Relaxed crystal structures

GaNbWO6 (Cc), relaxed in r2SCAN+U:
{"group": "Ia", "cell": {"a": 7.449, "b": 10.464, "c": 7.343, "beta": 88.52}, "sites": [["W", "4a", 0.016, 0.0006, 0.012], ["Nb", "4a", 0.2574, 0.255, 0.2579], ["Ga", "4a", 0.4302, 0.6003, 0.0553], ["O", "4a", 0.2395, 0.9418, 0.0003], ["O", "4a", 0.2054, 0.311, 0.0013], ["O", "4a", 0.0463, 0.1218, 0.1807], ["O", "4a", 0.419, 0.1239, 0.1762], ["O", "4a", 0.0478, 0.1164, 0.8104], ["O", "4a", 0.4227, 0.1227, 0.8172]]}

InNbWO6 (Ima2), relaxed in r2SCAN+U:
{"group": "Ima2", "cell": {"a": 7.32, "b": 10.393, "c": 7.5}, "sites": [["In", "4b", 0.25, 0.1365, 0], ["Nb", "4a", 0, 0, 0.368], ["W", "4b", 0.25, 0.7487, 0.6281], ["O", "4b", 0.25, 0.0612, 0.32], ["O", "4b", 0.25, 0.6893, 0.3479], ["O", "8c", 0.0652, 0.6297, 0.6554], ["O", "8c", 0.0702, 0.6281, 0.0294]]}

Cs3GaNb4W4O24 (P1), relaxed in r2SCAN+U:
{"group": "P1", "cell": {"a": 7.448, "b": 7.347, "c": 12.742, "alpha": 72.96, "beta": 89.5, "gamma": 60.02}, "sites": [["Ga", "1a", 0.7669, 0.3082, 0.2069], ["Cs", "1a", 0.9769, 0.6183, 0.3107], ["Cs", "1a", 0.4555, 0.6074, 0.8272], ["Cs", "1a", 0.0721, 0.3721, 0.6909], ["W", "1a", 0.0259, 0.9807, 0.0071], ["W", "1a", 0.5252, 0.9801, 0.5073], ["W", "1a", 0.5209, 0.994, 0.0019], ["W", "1a", 0.0209, 0.9906, 0.5045], ["Nb", "1a", 0.2623, 1.0065, 0.2535], ["Nb", "1a", 0.7442, 1.0178, 0.7525], ["Nb", "1a", -0.0019, 0.4909, -0.0094], ["Nb", "1a", 0.5022, 0.4839, 0.4918], ["O", "1a", 0.2749, 0.9339, 0.9706], ["O", "1a", 0.775, 0.9325, 0.472], ["O", "1a", 0.7123, 0.0598, 0.0295], ["O", "1a", 0.2111, 0.0595, 0.532], ["O", "1a", 0.0452, 0.315, 0.158], ["O", "1a", 0.5776, 0.3191, 0.6547], ["O", "1a", 0.8849, 0.6911, 0.8425], ["O", "1a", 0.3815, 0.6982, 0.3433], ["O", "1a", 0.0771, 0.9421, 0.1529], ["O", "1a", 0.5795, 0.9392, 0.6537], ["O", "1a", 0.6984, 0.699, 0.0277], ["O", "1a", 0.2002, 0.6967, 0.5287], ["O", "1a", 0.4524, 0.9512, 0.1503], ["O", "1a", 0.95, 0.9476, 0.6494], ["O", "1a", 0.0703, 0.6973, 0.0279], ["O", "1a", 0.5736, 0.6992, 0.5266], ["O", "1a", 0.9032, 0.2977, 0.9668], ["O", "1a", 0.4009, 0.2998, 0.4718], ["O", "1a", 0.5179, 0.069, 0.8476], ["O", "1a", 0.0139, 0.0688, 0.3467], ["O", "1a", 0.2711, 0.3046, 0.9687], ["O", "1a", 0.7745, 0.3062, 0.4672], ["O", "1a", 0.8988, 0.0599, 0.8473], ["O", "1a", 0.3931, 0.0687, 0.3488]]}

Cs3GaNb4W4O24 (P1), relaxed in r2SCAN+U:
{"group": "P1", "cell": {"a": 7.402, "b": 10.394, "c": 14.766, "alpha": 89.95, "beta": 90.09, "gamma": 89.8}, "sites": [["Ga", "1a", 0.8296, 0.2736, 0.1198], ["Ga", "1a", 0.5687, 0.1173, 0.2202], ["Cs", "1a", 0.2628, 0.6112, -0.0006], ["Cs", "1a", 0.2091, 0.8766, 0.2513], ["Cs", "1a", 0.7522, 0.3679, 0.4936], ["Cs", "1a", 0.7528, 0.1306, 0.7603], ["Cs", "1a", 0.2535, 0.6237, 0.5026], ["Cs", "1a", 0.2537, 0.8749, 0.748], ["Nb", "1a", 0.262, 0.2667, 0.1168], ["Nb", "1a", 0.2562, 0.2663, 0.6203], ["Nb", "1a", 0.2468, 0.233, 0.3722], ["Nb", "1a", 0.2495, 0.2319, 0.8698], ["Nb", "1a", 0.748, 0.7724, 0.3708], ["Nb", "1a", 0.7612, 0.7599, 0.868], ["Nb", "1a", 0.7474, 0.7308, 0.1203], ["Nb", "1a", 0.7478, 0.7318, 0.6197], ["W", "1a", 0.5207, 0.4971, 0.2595], ["W", "1a", 0.5254, 0.4938, 0.7584], ["W", "1a", 0.02, 0.509, 0.2584], ["W", "1a", 0.0261, 0.5033, 0.7544], ["W", "1a", 0.4791, -0.0142, 0.0016], ["W", "1a", 0.4787, -0.0036, 0.5071], ["W", "1a", 0.975, 0.0042, 0.0068], ["W", "1a", 0.9779, 0.0046, 0.5088], ["O", "1a", 0.2556, 0.3141, -0.0035], ["O", "1a", 0.2529, 0.3133, 0.4965], ["O", "1a", 0.2911, 0.1809, 0.2471], ["O", "1a", 0.2487, 0.1859, 0.7466], ["O", "1a", 0.7499, 0.6911, -0.0028], ["O", "1a", 0.7501, 0.6871, 0.4968], ["O", "1a", 0.7605, 0.8098, 0.2475], ["O", "1a", 0.7472, 0.8143, 0.7474], ["O", "1a", 0.7532, 0.44, 0.2525], ["O", "1a", 0.7558, 0.4391, 0.751], ["O", "1a", 0.2518, 0.5621, 0.2511], ["O", "1a", 0.2548, 0.5622, 0.751], ["O", "1a", 0.5621, 0.6267, 0.3404], ["O", "1a", 0.5629, 0.6245, 0.8393], ["O", "1a", 0.067, 0.374, 0.3374], ["O", "1a", 0.0664, 0.3768, 0.8381], ["O", "1a", 0.9414, 0.6231, 0.3418], ["O", "1a", 0.9419, 0.6265, 0.8381], ["O", "1a", 0.4387, 0.3801, 0.3409], ["O", "1a", 0.4384, 0.3744, 0.8371], ["O", "1a", 0.5601, 0.6218, 0.1591], ["O", "1a", 0.5617, 0.6189, 0.6578], ["O", "1a", 0.0549, 0.3711, 0.159], ["O", "1a", 0.0638, 0.3825, 0.657], ["O", "1a", 0.9401, 0.6159, 0.1586], ["O", "1a", 0.9395, 0.6207, 0.6584], ["O", "1a", 0.434, 0.3854, 0.1588], ["O", "1a", 0.4393, 0.3816, 0.6576], ["O", "1a", 0.2445, 0.9392, 0.0032], ["O", "1a", 0.2492, 0.9388, 0.5033], ["O", "1a", 0.7446, 0.0593, 0.0009], ["O", "1a", 0.7485, 0.0618, 0.5035], ["O", "1a", 0.4372, 0.1204, 0.0926], ["O", "1a", 0.4398, 0.1242, 0.5918], ["O", "1a", 0.9403, 0.8763, 0.0888], ["O", "1a", 0.9404, 0.8768, 0.5913], ["O", "1a", 0.0474, 0.1336, 0.0899], ["O", "1a", 0.0637, 0.1261, 0.5881], ["O", "1a", 0.562, 0.8765, 0.0908], ["O", "1a", 0.5639, 0.876, 0.5887], ["O", "1a", 0.4407, 0.1228, 0.412], ["O", "1a", 0.4363, 0.1172, 0.9091], ["O", "1a", 0.9406, 0.8799, 0.4105], ["O", "1a", 0.9355, 0.8839, 0.907], ["O", "1a", 0.0674, 0.1172, 0.4072], ["O", "1a", 0.0649, 0.1187, 0.909], ["O", "1a", 0.56, 0.8836, 0.4075], ["O", "1a", 0.5588, 0.8778, 0.9092]]}

Cs3InNb4W4O24 (P1), relaxed in r2SCAN+U:
{"group": "P1", "cell": {"a": 7.402, "b": 10.432, "c": 14.703, "alpha": 90.05, "beta": 89.58, "gamma": 89.94}, "sites": [["In", "1a", 0.8862, 0.3756, 0.0177], ["In", "1a", 0.8872, 0.1577, 0.2491], ["Cs", "1a", 0.3017, 0.6137, 0.0003], ["Cs", "1a", 0.2863, 0.8829, 0.2502], ["Cs", "1a", 0.765, 0.381, 0.4981], ["Cs", "1a", 0.762, 0.1285, 0.7562], ["Cs", "1a", 0.2659, 0.6199, 0.5005], ["Cs", "1a", 0.2596, 0.8776, 0.7505], ["Nb", "1a", 0.2769, 0.2518, 0.1254], ["Nb", "1a", 0.2666, 0.2528, 0.6261], ["Nb", "1a", 0.2746, 0.2486, 0.3766], ["Nb", "1a", 0.2714, 0.2482, 0.8749], ["Nb", "1a", 0.7664, 0.7607, 0.371], ["Nb", "1a", 0.7703, 0.7558, 0.8707], ["Nb", "1a", 0.7742, 0.746, 0.1202], ["Nb", "1a", 0.7701, 0.7451, 0.6206], ["W", "1a", 0.5306, 0.506, 0.2507], ["W", "1a", 0.5276, 0.5053, 0.7504], ["W", "1a", 0.0282, 0.5006, 0.2529], ["W", "1a", 0.0264, 0.4965, 0.7513], ["W", "1a", 0.4826, 0.9826, 0.0003], ["W", "1a", 0.4807, 0.9846, 0.5025], ["W", "1a", 0.9809, 0.0162, 0.0006], ["W", "1a", 0.9803, 0.0166, 0.501], ["O", "1a", 0.2264, 0.3131, 1.0012], ["O", "1a", 0.2454, 0.3115, 0.4991], ["O", "1a", 0.2254, 0.1882, 0.249], ["O", "1a", 0.2441, 0.188, 0.7505], ["O", "1a", 0.7424, 0.6912, 0.9969], ["O", "1a", 0.7481, 0.689, 0.497], ["O", "1a", 0.7435, 0.8097, 0.2469], ["O", "1a", 0.7462, 0.8126, 0.747], ["O", "1a", 0.7549, 0.4402, 0.2513], ["O", "1a", 0.7529, 0.44, 0.7492], ["O", "1a", 0.2547, 0.5622, 0.2495], ["O", "1a", 0.2526, 0.5608, 0.7482], ["O", "1a", 0.5609, 0.6226, 0.3413], ["O", "1a", 0.5605, 0.6251, 0.8383], ["O", "1a", 0.0611, 0.3793, 0.3408], ["O", "1a", 0.0603, 0.3797, 0.8419], ["O", "1a", 0.9384, 0.6245, 0.3374], ["O", "1a", 0.9394, 0.6244, 0.8374], ["O", "1a", 0.4369, 0.3783, 0.3392], ["O", "1a", 0.4337, 0.3803, 0.8392], ["O", "1a", 0.5652, 0.6205, 0.1582], ["O", "1a", 0.5632, 0.619, 0.656], ["O", "1a", 0.0565, 0.3785, 0.1581], ["O", "1a", 0.0619, 0.3777, 0.6587], ["O", "1a", 0.9417, 0.6193, 0.1556], ["O", "1a", 0.9395, 0.6199, 0.6568], ["O", "1a", 0.4374, 0.3794, 0.1593], ["O", "1a", 0.4386, 0.377, 0.6587], ["O", "1a", 0.2451, 0.9408, -0.0011], ["O", "1a", 0.2449, 0.94, 0.4996], ["O", "1a", 0.7442, 0.0579, -0.0008], ["O", "1a", 0.7442, 0.0603, 0.5014], ["O", "1a", 0.4351, 0.1204, 0.0898], ["O", "1a", 0.4361, 0.121, 0.5901], ["O", "1a", 0.942, 0.8767, 0.0882], ["O", "1a", 0.9389, 0.8774, 0.5879], ["O", "1a", 0.0524, 0.1244, 0.0925], ["O", "1a", 0.0582, 0.1232, 0.5908], ["O", "1a", 0.5571, 0.8737, 0.0884], ["O", "1a", 0.5567, 0.8747, 0.5903], ["O", "1a", 0.4383, 0.1205, 0.4085], ["O", "1a", 0.4389, 0.1237, 0.9093], ["O", "1a", 0.9405, 0.8813, 0.4066], ["O", "1a", 0.9389, 0.8811, 0.9065], ["O", "1a", 0.058, 0.1242, 0.4082], ["O", "1a", 0.0599, 0.1233, 0.9096], ["O", "1a", 0.5607, 0.878, 0.4091], ["O", "1a", 0.5592, 0.88, 0.906]]}

Cs6InGaNb8W8O48 (P1), no spin, relaxed in r2SCAN+U:
{"group": "P1", "cell": {"a": 7.379, "b": 10.446, "c": 14.729, "alpha": 89.84, "beta": 89.55, "gamma": 90.23}, "sites": [["Ga", "1a", 0.8686, 0.3724, 0.0593], ["In", "1a", 0.8825, 0.1442, 0.2679], ["Cs", "1a", 0.2871, 0.6117, 0.0003], ["Cs", "1a", 0.2843, 0.8818, 0.2519], ["Cs", "1a", 0.7574, 0.3764, 0.5036], ["Cs", "1a", 0.7531, 0.1288, 0.76], ["Cs", "1a", 0.2551, 0.6292, 0.5026], ["Cs", "1a", 0.25, 0.8747, 0.7535], ["Nb", "1a", 0.2735, 0.2472, 0.1301], ["Nb", "1a", 0.2685, 0.253, 0.6327], ["W", "1a", 0.2699, 0.2489, 0.3817], ["W", "1a", 0.2678, 0.2522, 0.8808], ["Nb", "1a", 0.7595, 0.7708, 0.3705], ["Nb", "1a", 0.7719, 0.7544, 0.8672], ["Nb", "1a", 0.7766, 0.7434, 0.118], ["Nb", "1a", 0.7657, 0.737, 0.6198], ["W", "1a", 0.5281, 0.5055, 0.2505], ["Nb", "1a", 0.4871, 0.5199, 0.7519], ["W", "1a", 0.024, 0.5037, 0.2562], ["W", "1a", -0.0116, 0.4844, 0.7537], ["W", "1a", 0.4851, 0.9815, 0.0013], ["Nb", "1a", 0.4933, 0.9871, 0.507], ["W", "1a", 0.9799, 0.0162, 0.0002], ["W", "1a", 0.9924, 0.0109, 0.5052], ["O", "1a", 0.2375, 0.3105, 0.9992], ["O", "1a", 0.25, 0.3143, 0.4967], ["O", "1a", 0.2307, 0.189, 0.2529], ["O", "1a", 0.247, 0.1906, 0.7553], ["O", "1a", 0.7441, 0.6941, 0.9968], ["O", "1a", 0.7659, 0.69, 0.4951], ["O", "1a", 0.7458, 0.8071, 0.2449], ["O", "1a", 0.7648, 0.8151, 0.7456], ["O", "1a", 0.7534, 0.4373, 0.2502], ["O", "1a", 0.7496, 0.4412, 0.7537], ["O", "1a", 0.2539, 0.5609, 0.2484], ["O", "1a", 0.24, 0.5601, 0.7508], ["O", "1a", 0.5624, 0.6185, 0.3415], ["O", "1a", 0.5582, 0.6384, 0.8398], ["O", "1a", 0.0624, 0.3769, 0.34], ["O", "1a", 0.0635, 0.372, 0.8424], ["O", "1a", 0.9405, 0.6239, 0.3357], ["O", "1a", 0.9425, 0.6239, 0.8403], ["O", "1a", 0.4268, 0.3765, 0.3388], ["O", "1a", 0.4267, 0.3763, 0.8456], ["O", "1a", 0.5652, 0.6184, 0.158], ["O", "1a", 0.5636, 0.6247, 0.6523], ["O", "1a", 0.0543, 0.3761, 0.1562], ["O", "1a", 0.0592, 0.375, 0.6605], ["O", "1a", 0.9417, 0.6147, 0.1533], ["O", "1a", 0.9401, 0.617, 0.6578], ["O", "1a", 0.4347, 0.3769, 0.1606], ["O", "1a", 0.4395, 0.3768, 0.6572], ["O", "1a", 0.2457, 0.9422, -0.0019], ["O", "1a", 0.2427, 0.9458, 0.4956], ["O", "1a", 0.7434, 0.0609, 0], ["O", "1a", 0.754, 0.0612, 0.4972], ["O", "1a", 0.4339, 0.1204, 0.0898], ["O", "1a", 0.4362, 0.1257, 0.593], ["O", "1a", 0.9423, 0.8783, 0.0886], ["O", "1a", 0.9438, 0.8793, 0.5861], ["O", "1a", 0.0563, 0.1248, 0.0917], ["O", "1a", 0.0595, 0.1277, 0.59], ["O", "1a", 0.5552, 0.8719, 0.0883], ["O", "1a", 0.5613, 0.8705, 0.5931], ["O", "1a", 0.4377, 0.1318, 0.404], ["O", "1a", 0.4307, 0.1285, 0.9092], ["O", "1a", 0.9413, 0.8885, 0.4006], ["O", "1a", 0.9384, 0.8853, 0.9081], ["O", "1a", 0.0649, 0.1339, 0.4062], ["O", "1a", 0.0639, 0.1271, 0.9098], ["O", "1a", 0.5602, 0.8746, 0.4048], ["O", "1a", 0.5628, 0.8874, 0.9048]]}

Cs6InGaNb8W8O48 (P1), relaxed in r2SCAN+U:
{"group": "P1", "cell": {"a": 7.367, "b": 10.424, "c": 14.794, "alpha": 89.99, "beta": 89.63, "gamma": 90.51}, "sites": [["Ga", "1a", 0.8321, 0.3039, 0.0902], ["In", "1a", 0.8003, 0.0821, 0.3112], ["Cs", "1a", 0.2726, 0.6053, 0.0035], ["Cs", "1a", 0.275, 0.8825, 0.2568], ["Cs", "1a", 0.757, 0.372, 0.5075], ["Cs", "1a", 0.7511, 0.1278, 0.7603], ["Cs", "1a", 0.2577, 0.6276, 0.5046], ["Cs", "1a", 0.2515, 0.8708, 0.7581], ["Nb", "1a", 0.2663, 0.2455, 0.1307], ["Nb", "1a", 0.264, 0.2457, 0.6319], ["Nb", "1a", 0.7547, 0.7526, 0.3846], ["Nb", "1a", 0.7603, 0.7364, 0.8801], ["Nb", "1a", 0.7732, 0.7497, 0.6361], ["Nb", "1a", 0.4856, 0.5152, 0.7465], ["Nb", "1a", 0.5159, 0.9912, 0.5068], ["Nb", "1a", 1.0131, 0.0034, 0.5042], ["W", "1a", 0.2705, 0.2478, 0.3819], ["W", "1a", 0.2716, 0.252, 0.8811], ["W", "1a", 0.773, 0.7522, 0.131], ["W", "1a", 0.5236, 0.503, 0.2471], ["W", "1a", 0.0248, 0.5003, 0.2558], ["W", "1a", 0.9907, 0.4819, 0.7541], ["W", "1a", 0.4833, 0.9813, 0.0037], ["W", "1a", 0.9788, 0.0137, -0.0043], ["O", "1a", 0.2442, 0.3106, 0.996], ["O", "1a", 0.2576, 0.3164, 0.4952], ["O", "1a", 0.2484, 0.1945, 0.2509], ["O", "1a", 0.2492, 0.1885, 0.7533], ["O", "1a", 0.7433, 0.6978, 1.0063], ["O", "1a", 0.764, 0.6871, 0.5008], ["O", "1a", 0.7422, 0.812, 0.2456], ["O", "1a", 0.7641, 0.8152, 0.7548], ["O", "1a", 0.7534, 0.441, 0.2447], ["O", "1a", 0.7503, 0.4404, 0.752], ["O", "1a", 0.252, 0.5657, 0.2458], ["O", "1a", 0.24, 0.5606, 0.7545], ["O", "1a", 0.5632, 0.6183, 0.3396], ["O", "1a", 0.5593, 0.6302, 0.8449], ["O", "1a", 0.0689, 0.383, 0.3413], ["O", "1a", 0.0648, 0.3677, 0.8412], ["O", "1a", 0.936, 0.623, 0.3347], ["O", "1a", 0.9387, 0.6181, 0.8469], ["O", "1a", 0.4299, 0.3802, 0.3353], ["O", "1a", 0.4327, 0.3717, 0.8436], ["O", "1a", 0.57, 0.6275, 0.1586], ["O", "1a", 0.5623, 0.6322, 0.6572], ["O", "1a", 0.054, 0.3817, 0.1561], ["O", "1a", 0.061, 0.3783, 0.6602], ["O", "1a", 0.9405, 0.6322, 0.1562], ["O", "1a", 0.9427, 0.6217, 0.6642], ["O", "1a", 0.4296, 0.3852, 0.1561], ["O", "1a", 0.4348, 0.3809, 0.6565], ["O", "1a", 0.2409, 0.9424, 1.0045], ["O", "1a", 0.2553, 0.9453, 0.4928], ["O", "1a", 0.7413, 0.0602, -0.002], ["O", "1a", 0.7547, 0.065, 0.4847], ["O", "1a", 0.4325, 0.1233, 0.0893], ["O", "1a", 0.4432, 0.1293, 0.592], ["O", "1a", 0.9285, 0.883, 0.0939], ["O", "1a", 0.9485, 0.8769, 0.5921], ["O", "1a", 0.0473, 0.1352, 0.088], ["O", "1a", 0.0598, 0.1343, 0.5898], ["O", "1a", 0.5571, 0.8756, 0.0927], ["O", "1a", 0.5716, 0.878, 0.597], ["O", "1a", 0.4439, 0.134, 0.4023], ["O", "1a", 0.4275, 0.1223, 0.9085], ["O", "1a", 0.9352, 0.8839, 0.3974], ["O", "1a", 0.9368, 0.88, 0.9139], ["O", "1a", 0.0719, 0.1363, 0.401], ["O", "1a", 0.063, 0.1233, 0.9075], ["O", "1a", 0.561, 0.8705, 0.4063], ["O", "1a", 0.5558, 0.88, 0.9108]]}

MgNbWO6 (P21212), relaxed in r2SCAN+U:
{"group": "P2_12_12", "cell": {"a": 5.082, "b": 14.144, "c": 5.657}, "sites": [["Mg", "2a", 0, 0, 0.906], ["Mg", "2b", 0, 0.5, 0.4239], ["Nb", "4c", 0.514, 0.1569, 0.0701], ["W", "4c", 0.9864, 0.8372, 0.4177], ["O", "4c", 0.182, 0.0963, 0.1317], ["O", "4c", 0.3273, 0.9034, 0.3521], ["O", "4c", 0.6597, 0.0775, 0.8578], ["O", "4c", 0.846, 0.9203, 0.6163], ["O", "4c", 0.3449, 0.2584, 0.8723], ["O", "4c", 0.1707, 0.7456, 0.6227]]}
